Relaxed point defects in BiInCs2S4 (P2/c)

Each is one defect in a periodic cell, named by the atoms that it adds and removes. Nearby atoms may have rearranged, and its site needn't be the most stable one. Unless it was free, the lattice is the bulk crystal's, which may come from another functional.

One S vacancy (Bi6Cs12In6S23, charge +2), loosely relaxed in r2SCAN+rVV10:
47
Lattice="1.9885 8.142 -6.6944 8.3448 -8.142 0.0091 -6.3563 -8.142 -6.7035" pbc="T T T"
Bi 3.493 -7.137 -11.765
Cs -0.695 -5.034 -11.72
Cs -0.673 -1.057 -11.707
S -3.727 -1.153 -10.252
S -3.857 -5.018 -10.131
S 4.486 -5.01 -10.115
S 1.264 -7.14 -9.946
S 1.53 -3.145 -9.901
S 1.398 1.028 -9.758
In 2.353 -5.281 -8.63
In 2.477 -13.213 -8.366
Bi 2.497 -9.287 -8.377
Cs -1.707 -7.143 -8.371
Cs -1.685 -3.088 -8.381
Bi 2.511 -0.909 -8.435
Cs -1.687 0.984 -8.351
Cs 6.616 -3.064 -8.338
In 2.515 3.128 -8.278
S -4.737 -7.061 -6.904
S 3.609 -6.88 -6.931
S 3.627 1.165 -6.901
S 3.528 -11.308 -6.788
S 3.511 5.039 -6.778
S 0.491 -13.156 -6.59
S 0.646 -4.875 -6.636
S 0.459 3.147 -6.573
S 0.396 -9.262 -6.489
S 0.413 -1.174 -6.49
S 8.709 -1.127 -6.509
Cs 5.67 -9.152 -5.051
Bi 1.58 -7.054 -5.11
Cs -2.672 -5.152 -5.052
Cs 5.664 -1.062 -5.085
In 1.501 -11.227 -5.03
Cs 5.666 -5.016 -4.999
Bi 1.481 1.067 -5
In 1.511 5.05 -5.002
In 1.218 -3.031 -4.81
S 2.643 -9.221 -3.569
S 2.624 -1.187 -3.602
S 2.461 -4.938 -3.461
S 7.7 -6.998 -3.16
S -0.679 -3.188 -3.156
S 7.821 -3.116 -3.227
Cs 4.678 -7.066 -1.679
Cs 4.681 -3.057 -1.634
Bi 0.477 -1.028 -1.625

One S vacancy (Bi6Cs12In6S23, charge -2), relaxed in r2SCAN+rVV10:
47
Lattice="1.9885 8.142 -6.6944 8.3448 -8.142 0.0091 -6.3563 -8.142 -6.7035" pbc="T T T"
Cs -0.745 -0.874 -11.869
Bi 3.472 -7.028 -11.717
Cs -0.704 -5.078 -11.712
S 4.648 -4.997 -10.411
S -3.702 -1.114 -10.276
S -3.88 -4.96 -10.182
S 1.315 -2.919 -10.167
S 1.373 -6.968 -9.849
S 1.361 0.998 -9.756
In 2.448 -13.181 -8.403
Bi 2.5 -9.158 -8.373
Cs -1.637 -7.016 -8.376
Cs 6.715 -3.16 -8.414
Cs -1.625 -3.116 -8.369
Bi 2.338 -1.102 -8.416
Cs -1.792 1.079 -8.431
In 2.546 3.061 -8.323
In 2.63 -4.834 -8.21
S -4.772 -6.956 -6.961
S 3.515 -11.281 -6.858
S 3.578 1.084 -6.813
S 3.517 5.028 -6.77
S 3.722 -7.312 -6.693
S 0.418 -13.131 -6.619
S 0.375 -9.268 -6.575
S 0.191 -0.957 -6.619
S 0.455 3.128 -6.604
S 0.333 -5.171 -6.46
S 8.635 -1.206 -6.468
In 1.83 -3.105 -5.198
In 1.489 -11.193 -5.069
Cs 5.499 -4.979 -5.122
Bi 1.531 -7.104 -5.012
Cs -2.635 -5.101 -5.027
Bi 1.444 1.034 -5.015
In 1.442 5.074 -5.018
Cs 5.703 -9.331 -4.905
Cs 5.631 -1.016 -4.939
S 2.602 -9.378 -3.464
S 2.613 -5.268 -3.253
S 7.751 -3.157 -3.261
S 2.669 -0.867 -3.311
S 7.603 -6.988 -3.168
S -0.393 -3.229 -3.245
Cs 4.611 -3.078 -1.691
Bi 0.498 -1.059 -1.704
Cs 4.669 -7.255 -1.569

One S vacancy (Bi6Cs12In6S23, charge +1, atomic moments summing to 0.6 μB), relaxed in r2SCAN+rVV10:
47
Lattice="1.9885 8.142 -6.6944 8.3448 -8.142 0.0091 -6.3563 -8.142 -6.7035" pbc="T T T"
Bi 3.493 -7.129 -11.767
Cs -0.704 -5.028 -11.723
Cs -0.64 -1.039 -11.668
S -3.726 -1.149 -10.263
S -3.851 -5.013 -10.133
S 4.51 -5.032 -10.149
S 1.253 -7.146 -9.952
S 1.538 -3.203 -9.884
S 1.41 1.174 -9.873
In 2.38 -5.299 -8.613
In 2.47 -13.205 -8.376
Bi 2.495 -9.248 -8.375
Cs -1.705 -7.13 -8.356
Cs -1.674 -3.068 -8.387
Cs -1.617 0.989 -8.398
Cs 6.592 -3.078 -8.349
In 2.462 3.056 -8.34
Bi 2.674 -1.165 -8.243
S 3.638 -6.901 -6.975
S -4.734 -7.037 -6.891
S 3.614 1.156 -6.892
S 3.513 -11.285 -6.798
S 3.484 5.01 -6.802
S 0.481 -13.149 -6.596
S 0.643 -4.877 -6.638
S 0.439 3.135 -6.566
S 0.39 -9.263 -6.478
S 0.401 -1.189 -6.451
S 8.696 -1.135 -6.514
Cs 5.648 -9.111 -5.064
Cs -2.655 -5.074 -5.085
Cs 5.633 -1.062 -5.086
In 1.502 -11.229 -5.014
Bi 1.509 -7.045 -5.012
Cs 5.63 -4.988 -5.031
Bi 1.475 1.058 -5.004
In 1.498 5.048 -5.01
In 1.224 -3.031 -4.817
S 2.646 -9.235 -3.556
S 2.623 -1.173 -3.574
S 2.497 -4.915 -3.471
S 7.682 -6.983 -3.16
S 7.815 -3.118 -3.231
S -0.679 -3.134 -3.148
Cs 4.659 -7.074 -1.68
Cs 4.68 -3.052 -1.632
Bi 0.472 -1.045 -1.636

One S vacancy (Bi6Cs12In6S23, charge -1, atomic moments summing to 0.6 μB), relaxed in r2SCAN+rVV10:
47
Lattice="1.9885 8.142 -6.6944 8.3448 -8.142 0.0091 -6.3563 -8.142 -6.7035" pbc="T T T"
Cs -0.729 -0.91 -11.838
Bi 3.466 -7.03 -11.691
Cs -0.686 -5.063 -11.713
S 4.622 -4.999 -10.343
S -3.706 -1.119 -10.276
S -3.868 -4.987 -10.185
S 1.369 -2.957 -10.145
S 1.407 -6.927 -9.814
S 1.382 0.981 -9.733
In 2.456 -13.184 -8.411
Bi 2.509 -9.147 -8.38
Cs -1.653 -7.069 -8.404
Cs -1.64 -3.113 -8.408
Cs 6.644 -3.138 -8.366
Bi 2.41 -1.126 -8.437
Cs -1.746 1.021 -8.38
In 2.53 3.053 -8.3
In 2.675 -4.72 -8.154
S -4.767 -6.999 -6.986
S 3.522 -11.296 -6.857
S 3.608 1.102 -6.845
S 3.513 5.032 -6.779
S 3.703 -7.235 -6.726
S 0.439 -13.138 -6.62
S 0.384 -9.25 -6.566
S 0.28 -1.089 -6.555
S 0.454 3.122 -6.597
S 0.339 -5.113 -6.493
S 8.667 -1.169 -6.502
In 1.506 -11.208 -5.083
Cs 5.528 -4.968 -5.096
Bi 1.535 -7.114 -5.04
Cs -2.671 -5.155 -5.042
In 1.464 -3.14 -5.012
Cs 5.698 -0.986 -4.963
Bi 1.472 1.037 -5.018
In 1.459 5.073 -5.026
Cs 5.688 -9.318 -4.941
S 2.62 -9.335 -3.508
S 2.648 -1.026 -3.45
S 2.555 -5.137 -3.34
S 7.779 -3.138 -3.268
S 7.636 -6.99 -3.188
S -0.512 -3.245 -3.21
Cs 4.642 -3.069 -1.662
Bi 0.483 -1.04 -1.674
Cs 4.669 -7.18 -1.643

One Cs vacancy (Bi6Cs11In6S24, charge -1), relaxed in r2SCAN+rVV10:
47
Lattice="1.9885 8.142 -6.6944 8.3448 -8.142 0.0091 -6.3563 -8.142 -6.7035" pbc="T T T"
Bi 3.432 -7.091 -11.717
Cs -0.722 -5.026 -11.661
Cs -0.71 -0.89 -11.705
S 4.407 -5.024 -10.156
S -3.743 -1.163 -10.234
S -3.858 -5.004 -10.143
S 1.416 -3.081 -9.933
S 1.389 1.186 -9.89
S 1.289 -7.032 -9.818
Cs 6.76 -3.208 -8.602
Cs -1.654 1.061 -8.505
In 2.479 -5.067 -8.374
Bi 2.494 -1.027 -8.401
In 2.514 3.093 -8.406
In 2.465 -13.224 -8.347
Bi 2.482 -9.228 -8.34
Cs -1.727 -7.039 -8.225
Cs -1.767 -3.152 -8.194
S 3.67 -7.057 -6.915
S -4.775 -6.974 -6.855
S 3.633 1.164 -6.886
S 3.459 -11.33 -6.752
S 3.558 -3.117 -6.822
S 3.521 5.018 -6.794
S 0.4 -13.171 -6.586
S 0.554 -4.991 -6.591
S 0.489 3.131 -6.611
S 0.35 -9.264 -6.481
S 8.68 -1.192 -6.532
S 0.378 -1.114 -6.525
Cs 5.692 -5.089 -5.075
In 1.449 -11.225 -5.012
Cs 5.68 -9.289 -5.039
Bi 1.53 -7.073 -5.018
In 1.55 -3.063 -5.036
Cs 5.674 -1.025 -5.031
Bi 1.501 1.057 -5.028
In 1.485 5.053 -5.021
S 2.642 -9.289 -3.545
S 2.589 -5.006 -3.462
S 2.663 -1.102 -3.533
S -0.463 -3.164 -3.301
S 7.691 -7.031 -3.166
S 7.805 -3.169 -3.235
Cs 4.671 -7.158 -1.682
Cs 4.675 -3.051 -1.66
Bi 0.498 -1.059 -1.686

One Bi vacancy (Bi5Cs12In6S24, charge -3), relaxed in r2SCAN+rVV10:
47
Lattice="1.9885 8.142 -6.6944 8.3448 -8.142 0.0091 -6.3563 -8.142 -6.7035" pbc="T T T"
Cs -0.56 -5.098 -11.732
Cs -0.787 -1.002 -11.717
S -3.864 -5.024 -10.206
S -3.7 -1.216 -10.176
S 4.469 -4.934 -10.088
S 1.401 -3.088 -9.923
S 1.341 1.107 -9.851
S 1.332 -7.027 -9.758
Bi 2.535 -9.121 -8.486
In 2.503 -5.109 -8.456
Cs -1.775 1.014 -8.452
Cs -1.686 -7.156 -8.361
Cs 6.673 -3.066 -8.38
Bi 2.485 -1.079 -8.37
In 2.485 3.104 -8.397
In 2.45 -13.215 -8.271
Cs -1.717 -3.206 -8.328
S -4.735 -7.034 -7.011
S 3.627 1.162 -6.885
S 3.548 -11.291 -6.765
S 3.659 -7.031 -6.845
S 3.499 -3.125 -6.77
S 3.549 5.007 -6.803
S 0.429 -13.05 -6.68
S 0.499 -5.019 -6.567
S 0.464 3.122 -6.636
S 8.738 -1.178 -6.524
S 0.317 -1.145 -6.547
S 0.36 -9.244 -6.417
In 1.488 -11.355 -5.044
Cs 5.662 -9.209 -5.004
Bi 1.498 -7.134 -5.016
Cs -2.852 -5.189 -4.983
Cs 5.668 -5.034 -5.023
In 1.485 -3.085 -5.002
Cs 5.778 -0.96 -5.04
Bi 1.494 1.071 -5.03
In 1.51 5.146 -5.022
S 2.651 -1.109 -3.619
S 2.646 -9.237 -3.503
S 2.561 -4.994 -3.405
S -0.543 -3.206 -3.306
S 7.825 -3.117 -3.267
S 7.666 -7.021 -3.186
Cs 4.691 -2.951 -1.703
Cs 4.755 -7.101 -1.584
Bi 0.457 -0.957 -1.569

One Bi vacancy (Bi5Cs12In6S24, charge -2, atomic moments summing to 0.6 μB), relaxed in r2SCAN+rVV10:
47
Lattice="1.9885 8.142 -6.6944 8.3448 -8.142 0.0091 -6.3563 -8.142 -6.7035" pbc="T T T"
Cs -0.593 -5.092 -11.729
Cs -0.783 -0.993 -11.735
S -3.844 -5.023 -10.208
S -3.704 -1.204 -10.197
S 4.41 -4.941 -10.119
S 1.399 -3.081 -9.929
S 1.345 1.108 -9.851
S 1.378 -6.987 -9.761
Bi 2.55 -9.123 -8.475
Cs -1.685 -7.155 -8.395
In 2.451 -5.075 -8.386
Cs 6.685 -3.1 -8.388
Bi 2.467 -1.07 -8.368
Cs -1.75 0.994 -8.436
In 2.49 3.103 -8.394
In 2.486 -13.217 -8.304
Cs -1.713 -3.19 -8.337
S -4.732 -7.028 -7.012
S 3.653 -7.017 -6.85
S 3.628 1.154 -6.886
S 3.542 -11.275 -6.772
S 3.493 -3.141 -6.779
S 3.539 5.01 -6.807
S 0.484 -13.083 -6.637
S 0.474 3.123 -6.624
S 0.348 -9.222 -6.465
S 0.465 -5.023 -6.539
S 0.333 -1.15 -6.536
S 8.713 -1.191 -6.509
In 1.462 -11.264 -5.073
Cs 5.673 -9.201 -5.009
Bi 1.5 -7.123 -5.011
Cs -2.818 -5.183 -5.01
Cs 5.677 -5.036 -5.017
In 1.48 -3.086 -4.986
Cs 5.753 -0.969 -5.012
Bi 1.499 1.068 -5.029
In 1.518 5.121 -5.014
S 2.642 -1.123 -3.593
S 2.636 -9.28 -3.524
S 2.556 -5.005 -3.414
S -0.542 -3.198 -3.294
S 7.675 -7.015 -3.183
S 7.833 -3.131 -3.243
Cs 4.689 -3.007 -1.682
Cs 4.744 -7.112 -1.601
Bi 0.472 -0.951 -1.584

One In vacancy (Bi6Cs12In5S24, charge -3), relaxed in r2SCAN+rVV10:
47
Lattice="1.9885 8.142 -6.6944 8.3448 -8.142 0.0091 -6.3563 -8.142 -6.7035" pbc="T T T"
Cs -0.533 -4.919 -11.782
Bi 3.486 -6.945 -11.693
Cs -0.617 -1.008 -11.731
S -3.702 -1.165 -10.292
S -3.873 -4.985 -10.226
S 1.332 -6.963 -9.932
S 4.567 -5.251 -9.932
S 1.398 -3.117 -9.777
S 1.302 1.114 -9.811
Cs -1.691 -6.956 -8.501
In 2.464 -5.06 -8.395
Cs -1.675 -3.094 -8.387
Cs 6.573 -3.105 -8.415
Bi 2.52 -1.141 -8.43
In 2.511 3.062 -8.366
In 2.478 -13.179 -8.343
Bi 2.484 -9.273 -8.32
Cs -1.687 0.839 -8.264
S 3.612 -11.275 -6.962
S -4.67 -7.028 -6.935
S 3.586 -7.085 -6.815
S 3.541 -3.159 -6.756
S 3.654 1.219 -6.826
S 3.524 5.028 -6.812
S 0.48 -13.259 -6.717
S 0.256 -9.009 -6.69
S 0.465 -5.013 -6.551
S 0.447 3.125 -6.62
S 8.685 -1.185 -6.541
S 0.335 -1.192 -6.404
Cs 5.554 -9.245 -4.973
Bi 1.462 -7.214 -5.026
Cs 5.648 -5.113 -5.012
Cs -2.808 -5.049 -4.989
In 1.478 -3.119 -5
Cs 5.671 -0.986 -5.046
Bi 1.498 1.047 -5.043
In 1.495 5.101 -5.035
S 2.657 -1.123 -3.531
S 2.661 -9.121 -3.395
S 2.526 -4.962 -3.418
S 7.774 -3.137 -3.287
S 7.7 -7.049 -3.195
S -0.552 -3.165 -3.219
Cs 4.673 -7.09 -1.654
Bi 0.478 -1.05 -1.671
Cs 4.759 -3.046 -1.631

One In vacancy (Bi6Cs12In5S24, charge -2, atomic moments summing to 0.6 μB), relaxed in r2SCAN+rVV10:
47
Lattice="1.9885 8.142 -6.6944 8.3448 -8.142 0.0091 -6.3563 -8.142 -6.7035" pbc="T T T"
Cs -0.545 -4.927 -11.778
Bi 3.485 -6.972 -11.701
Cs -0.619 -1 -11.737
S -3.717 -1.157 -10.301
S -3.868 -4.986 -10.232
S 1.341 -6.975 -9.938
S 4.557 -5.284 -9.93
S 1.399 -3.119 -9.768
S 1.315 1.117 -9.81
Cs -1.699 -6.968 -8.496
In 2.485 -13.179 -8.35
In 2.454 -5.067 -8.391
Cs -1.676 -3.087 -8.378
Cs 6.57 -3.101 -8.43
Bi 2.518 -1.135 -8.418
In 2.501 3.069 -8.368
Bi 2.48 -9.264 -8.335
Cs -1.678 0.84 -8.254
S 3.605 -11.268 -6.971
S -4.684 -7.03 -6.928
S 3.558 -7.069 -6.807
S 3.536 -3.16 -6.77
S 3.632 1.206 -6.833
S 3.525 5.022 -6.817
S 0.496 -13.259 -6.688
S 0.285 -9.005 -6.673
S 0.443 3.126 -6.617
S 0.468 -5.024 -6.541
S 8.693 -1.179 -6.538
S 0.354 -1.18 -6.414
Cs 5.67 -0.992 -5.05
Cs 5.567 -9.229 -4.977
Bi 1.46 -7.203 -5.01
Cs -2.806 -5.05 -4.992
Cs 5.646 -5.104 -5.012
In 1.485 -3.115 -4.998
Bi 1.497 1.051 -5.044
In 1.49 5.093 -5.047
S 2.653 -1.126 -3.536
S 2.645 -9.112 -3.414
S 2.519 -4.974 -3.425
S 7.786 -3.133 -3.282
S 7.717 -7.032 -3.186
S -0.547 -3.163 -3.225
Bi 0.488 -1.056 -1.672
Cs 4.676 -7.097 -1.646
Cs 4.763 -3.046 -1.622

One interstitial S atom (Bi6Cs12In6S25, charge -2), relaxed in r2SCAN+rVV10:
49
Lattice="1.9885 8.142 -6.6944 8.3448 -8.142 0.0091 -6.3563 -8.142 -6.7035" pbc="T T T"
Cs -0.48 -4.857 -11.882
Bi 3.483 -7.087 -11.76
Cs -0.695 -1.146 -11.462
S -4.011 -4.815 -10.241
S -3.815 -1.127 -10.161
S 4.573 -5.099 -10.1
S 1.386 -6.966 -9.911
S 1.566 -3.182 -9.779
S 1.363 1.152 -9.652
Cs -1.902 -6.924 -9.375
In 2.446 -13.215 -8.396
Cs -1.646 -3.205 -8.366
Cs 6.726 -3.136 -8.393
Bi 2.447 -9.243 -8.291
In 2.502 -5.074 -8.266
Bi 2.603 -1.078 -8.302
Cs -1.73 0.989 -8.318
In 2.559 3.125 -8.342
S -4.722 -6.983 -7.013
S 3.638 -11.301 -6.857
S 3.518 -7.048 -6.892
S 3.694 -3.121 -6.768
S 3.657 1.194 -6.739
S 3.45 5.073 -6.733
S 0.503 -13.226 -6.646
S -1.166 -7.297 -6.587
S 0.412 3.151 -6.594
S 0.602 -4.706 -6.468
S 0.354 -1.056 -6.524
S 8.676 -1.105 -6.512
S 0.541 -9.738 -6.182
Bi 0.99 -7.164 -5.204
Cs 5.713 -1.082 -5.079
Bi 1.386 1.088 -5.107
Cs 5.657 -9.204 -5.025
Cs -2.671 -5.062 -4.973
In 1.382 5.146 -5.016
Cs 5.541 -5.144 -4.933
In 1.619 -3.118 -4.889
In 1.786 -11.295 -4.807
S 2.558 -1.161 -3.605
S 2.747 -9.273 -3.393
S 2.583 -4.956 -3.281
S 7.637 -7.051 -3.194
S -0.528 -3.132 -3.209
S 7.687 -3.127 -3.216
Cs 4.631 -7.092 -1.651
Bi 0.485 -1.023 -1.69
Cs 4.655 -2.734 -1.561

One interstitial S atom (Bi6Cs12In6S25, charge -1, atomic moments summing to 0.6 μB), loosely relaxed in r2SCAN+rVV10:
49
Lattice="1.9885 8.142 -6.6944 8.3448 -8.142 0.0091 -6.3563 -8.142 -6.7035" pbc="T T T"
Cs -0.526 -4.846 -11.864
Bi 3.464 -7.095 -11.724
Cs -0.726 -1.047 -11.578
S -4.002 -4.809 -10.239
S 4.595 -5.091 -10.077
S -3.845 -1.13 -10.109
S 1.386 -6.938 -9.928
S 1.513 -3.177 -9.749
S 1.371 1.186 -9.702
Cs -1.951 -6.869 -9.106
In 2.441 -13.209 -8.367
Cs -1.664 -3.091 -8.379
Cs 6.689 -3.084 -8.389
Bi 2.377 -9.266 -8.253
In 2.492 -5.08 -8.277
Bi 2.553 -1.06 -8.298
Cs -1.714 1.002 -8.325
In 2.481 3.154 -8.313
S -4.679 -7.032 -7.026
S 3.566 -7.011 -6.857
S 3.604 -11.313 -6.835
S 3.613 -3.096 -6.754
S 3.643 1.226 -6.775
S 3.451 5.089 -6.756
S -0.476 -7.753 -6.682
S 0.483 -13.297 -6.648
S 0.385 3.182 -6.597
S 0.545 -4.799 -6.465
S 0.337 -1.061 -6.512
S 8.662 -1.098 -6.473
S 0.381 -9.945 -6.279
Cs -2.584 -5.229 -5.125
Bi 1.401 1.142 -5.093
Cs 5.64 -9.196 -5.029
Bi 1.391 -6.956 -4.962
Cs 5.606 -5.07 -4.972
In 1.503 -3.006 -4.975
Cs 5.667 -1.006 -5.033
In 1.386 5.167 -5.005
In 1.706 -11.359 -4.782
S 2.543 -1.117 -3.586
S 2.681 -9.252 -3.447
S 2.52 -4.921 -3.341
S 7.65 -7.013 -3.19
S -0.579 -3.14 -3.244
S 7.709 -3.092 -3.196
Cs 4.629 -7.109 -1.659
Cs 4.611 -2.908 -1.677
Bi 0.463 -1.019 -1.697

One interstitial Cs atom (Bi6Cs13In6S24, charge +1), loosely relaxed in r2SCAN+rVV10:
49
Lattice="1.9885 8.142 -6.6944 8.3448 -8.142 0.0091 -6.3563 -8.142 -6.7035" pbc="T T T"
Cs -0.499 -5.09 -11.909
Bi 3.515 -7.095 -11.694
Cs -1 -1.593 -11.468
S -3.876 -4.869 -10.254
S -3.822 -1.148 -10.149
S 4.442 -4.988 -10.048
S 1.377 -6.987 -9.904
S 1.471 -3.143 -9.882
S 1.406 1.165 -9.699
Cs -1.862 -7.067 -9.215
In 2.512 -13.192 -8.398
Bi 2.403 -9.214 -8.362
Cs -1.684 1.01 -8.412
In 2.488 -5.037 -8.341
Bi 2.531 -1.061 -8.326
In 2.505 3.068 -8.346
Cs -1.731 -3.176 -8.216
Cs 6.646 -3.012 -8.183
S 3.639 -7.021 -6.87
S -4.633 -6.95 -6.944
S 3.47 -11.233 -6.844
S 3.568 -3.128 -6.764
S 3.658 1.119 -6.817
S 3.479 4.951 -6.841
S 0.531 -13.207 -6.618
S 0.599 -4.915 -6.586
S 0.405 -1.102 -6.56
S 0.433 3.13 -6.599
S 8.771 -1.09 -6.491
S 0.352 -9.45 -6.428
Cs -1.532 -7.051 -5.973
Cs 5.777 -9.022 -5.053
Cs 5.737 -1.108 -5.075
Bi 1.461 1.092 -5.088
In 1.454 -11.274 -5.002
Cs 5.675 -5.089 -4.985
In 1.53 -3.083 -5.034
In 1.423 5.1 -5.039
Bi 1.748 -7.12 -4.911
Cs -3.084 -4.501 -4.669
S 2.749 -9.294 -3.554
S 2.613 -1.224 -3.614
S 2.589 -5.058 -3.416
S -0.479 -3.116 -3.243
S 7.774 -3.125 -3.234
S 7.74 -7.008 -3.138
Cs 4.719 -7.145 -1.655
Cs 4.694 -3.066 -1.695
Bi 0.549 -1.058 -1.717

One interstitial Bi atom (Bi7Cs12In6S24, charge +5), relaxed in r2SCAN+rVV10:
49
Lattice="1.9885 8.142 -6.6944 8.3448 -8.142 0.0091 -6.3563 -8.142 -6.7035" pbc="T T T"
Cs -0.971 -0.922 -11.872
Cs -0.659 -5.148 -11.772
Bi 3.125 -7.585 -11.552
S -3.733 -4.983 -10.362
S -3.942 -1.271 -10.276
S 1.669 1.144 -9.99
S 1.143 -2.972 -9.872
S 1.168 -7.276 -9.818
In 2.651 -13.215 -8.776
S 4.244 -5.959 -8.842
Cs -1.861 -6.928 -8.452
Cs -1.235 0.731 -8.485
Bi 2.255 -9.302 -8.426
Cs 6.634 -3.226 -8.438
Cs -1.716 -3.049 -8.411
In 2.603 3.088 -8.354
In 2.267 -4.578 -8.331
Bi 2.602 -0.949 -8.235
S 3.949 -7.266 -7.252
S 3.743 -11.344 -7.003
S 3.696 1.1 -6.913
S -4.868 -6.674 -6.795
S 3.562 -3.034 -6.759
S 3.534 4.974 -6.824
S 0.508 3.024 -6.737
S 0.078 -8.831 -6.649
S 0.604 -5.017 -6.588
S 0.477 -1.201 -6.471
S 8.604 -1.245 -6.509
S 0.535 -12.712 -6.243
Bi 2.824 -12.858 -5.237
Cs 5.705 -5.167 -5.213
In 1.451 4.897 -5.185
Cs -2.122 -5.074 -5.06
Bi 1.523 1.012 -5.069
In 0.675 -10.464 -4.991
Cs 5.75 -9.186 -5.034
Bi 1.66 -6.949 -5.026
Cs 5.584 -1.13 -5.003
In 1.633 -2.973 -4.935
S 2.596 -9.575 -3.723
S 2.591 -4.939 -3.478
S 2.651 -1.08 -3.434
S 7.773 -3.257 -3.33
S 7.769 -7.035 -3.182
S -0.44 -3.045 -3.198
Cs 4.73 -7.142 -1.726
Cs 4.722 -3.105 -1.686
Bi 0.535 -1.125 -1.72

One interstitial Bi atom (Bi7Cs12In6S24, charge +3), loosely relaxed in r2SCAN+rVV10:
49
Lattice="1.9885 8.142 -6.6944 8.3448 -8.142 0.0091 -6.3563 -8.142 -6.7035" pbc="T T T"
Cs -0.622 -5.056 -11.859
Cs -1.055 -0.873 -11.767
Bi 3.222 -7.334 -11.569
S -3.736 -4.961 -10.425
S 4.36 -9.292 -10.271
S 1.2 -7 -9.816
S 4.518 -5.65 -9.733
S 1.323 -3.159 -9.742
S 1.444 0.983 -9.738
In 2.664 -13.139 -8.789
Cs -1.894 -6.921 -8.472
Cs -1.564 -3.118 -8.478
Bi 2.318 -9.17 -8.408
Cs 6.637 -3.216 -8.428
In 2.549 2.986 -8.321
In 2.524 -5.167 -8.237
Bi 2.549 -1.114 -8.209
Cs -1.556 0.702 -8.23
S 3.837 -11.147 -7.414
S 3.702 1.062 -6.872
S 3.565 -7.207 -6.843
S 3.597 -3.245 -6.756
S 3.506 4.966 -6.83
S -4.844 -6.528 -6.743
S 0.482 3.027 -6.688
S -0.034 -8.859 -6.605
S 0.585 -5.027 -6.551
S 8.648 -1.217 -6.59
S 0.506 -1.266 -6.445
S 0.658 -12.638 -6.29
Bi 3.01 -12.451 -5.302
In 1.393 4.994 -5.188
Cs 5.722 -9.263 -5.053
Cs 5.697 -5.222 -5.101
Bi 1.554 1.005 -5.068
Bi 1.556 -7.02 -4.988
In 1.66 -3.099 -4.954
Cs 5.646 -1.085 -5.018
In 0.547 -10.476 -4.936
Cs -2.129 -5.213 -4.939
S 2.576 -9.605 -3.797
S 2.68 -1.141 -3.489
S 2.554 -5.037 -3.404
S 7.755 -3.203 -3.369
S 7.78 -7.026 -3.156
S -0.437 -3.066 -3.184
Cs 4.715 -7.2 -1.744
Cs 4.726 -3.133 -1.718
Bi 0.525 -1.137 -1.708

One interstitial Bi atom (Bi7Cs12In6S24, charge +4, atomic moments summing to 0.7 μB), loosely relaxed in r2SCAN+rVV10:
49
Lattice="1.9885 8.142 -6.6944 8.3448 -8.142 0.0091 -6.3563 -8.142 -6.7035" pbc="T T T"
Cs -0.603 -5.135 -11.755
Cs -0.85 -0.968 -11.846
Bi 3.197 -7.625 -11.66
S -3.791 -5.061 -10.271
S -3.864 -1.304 -10.299
S 1.626 1.206 -9.987
S 1.206 -7.332 -9.881
S 1.275 -2.972 -9.949
S 4.19 -5.925 -8.788
In 2.5 -13.35 -8.684
Bi 2.321 -9.329 -8.492
Cs 6.592 -3.223 -8.494
Cs -1.693 -3.074 -8.475
Cs -1.29 0.753 -8.517
Cs -1.786 -7.018 -8.411
In 2.557 3.154 -8.364
In 2.259 -4.497 -8.266
Bi 2.579 -0.826 -8.19
S 3.924 -7.251 -7.21
S 3.724 -11.428 -6.993
S 3.675 1.176 -6.885
S -4.821 -6.901 -6.842
S 3.538 4.983 -6.809
S 0.538 -13.211 -6.712
S 3.527 -2.962 -6.732
S 0.485 3.049 -6.721
S 0.243 -8.968 -6.58
S 0.533 -4.946 -6.604
S 8.62 -1.29 -6.551
S 0.416 -1.177 -6.484
Bi 2.533 -12.789 -5.248
Cs 5.678 -5.155 -5.203
Cs 5.718 -9.229 -5.054
Cs -2.306 -5.108 -5.1
In 1.483 4.864 -5.129
Bi 1.649 -6.846 -4.999
Cs 5.607 -1.117 -5.035
Bi 1.497 1.024 -5.043
In 1.55 -2.941 -4.915
In 1.057 -10.346 -4.792
S 2.717 -9.085 -3.463
S 2.589 -4.884 -3.466
S 2.635 -1.069 -3.459
S 7.799 -3.288 -3.353
S 7.711 -7.123 -3.257
S -0.483 -3.069 -3.214
Cs 4.737 -7.08 -1.691
Cs 4.742 -3.045 -1.678
Bi 0.532 -1.076 -1.692

One interstitial Bi atom (Bi7Cs12In6S24, charge +2, atomic moments summing to 0.7 μB), loosely relaxed in r2SCAN+rVV10:
49
Lattice="1.9885 8.142 -6.6944 8.3448 -8.142 0.0091 -6.3563 -8.142 -6.7035" pbc="T T T"
Cs -0.57 -5.074 -11.815
Cs -0.885 -0.95 -11.752
Bi 3.388 -7.443 -11.708
S -3.779 -5.044 -10.304
S -3.826 -1.229 -10.249
S 1.326 -7.063 -9.843
S 4.605 -5.506 -9.78
S 1.36 -3.127 -9.801
S 1.411 1.088 -9.781
In 2.514 -13.384 -8.713
Cs -1.773 -6.984 -8.472
Cs -1.558 -3.099 -8.52
Bi 2.453 -9.193 -8.406
Cs 6.643 -3.15 -8.425
In 2.491 3.072 -8.353
In 2.538 -5.132 -8.274
Cs -1.571 0.77 -8.236
Bi 2.518 -0.982 -8.14
S 3.881 -11.301 -7.237
S 0.509 -13.362 -6.853
S -4.781 -6.948 -6.922
S 3.681 1.122 -6.86
S 3.604 -7.116 -6.837
S 3.558 -3.171 -6.758
S 3.525 4.97 -6.804
S 0.466 3.058 -6.651
S 0.133 -8.948 -6.605
S 0.523 -4.956 -6.602
S 8.688 -1.254 -6.524
S 0.399 -1.214 -6.425
Bi 2.376 -12.34 -5.411
Cs 5.69 -5.135 -5.062
Bi 1.522 1.008 -5.056
In 1.463 4.936 -5.097
Cs 5.65 -9.27 -5.026
Bi 1.553 -6.865 -4.977
Cs -2.449 -5.173 -5.036
In 1.566 -3.066 -4.976
Cs 5.672 -1.079 -4.998
In 0.838 -10.19 -4.678
S 2.662 -1.132 -3.509
S 2.655 -9.093 -3.427
S 2.565 -4.962 -3.408
S 7.714 -7.161 -3.286
S 7.833 -3.219 -3.289
S -0.488 -3.154 -3.242
Cs 4.709 -7.179 -1.715
Cs 4.73 -3.068 -1.677
Bi 0.542 -1.131 -1.725
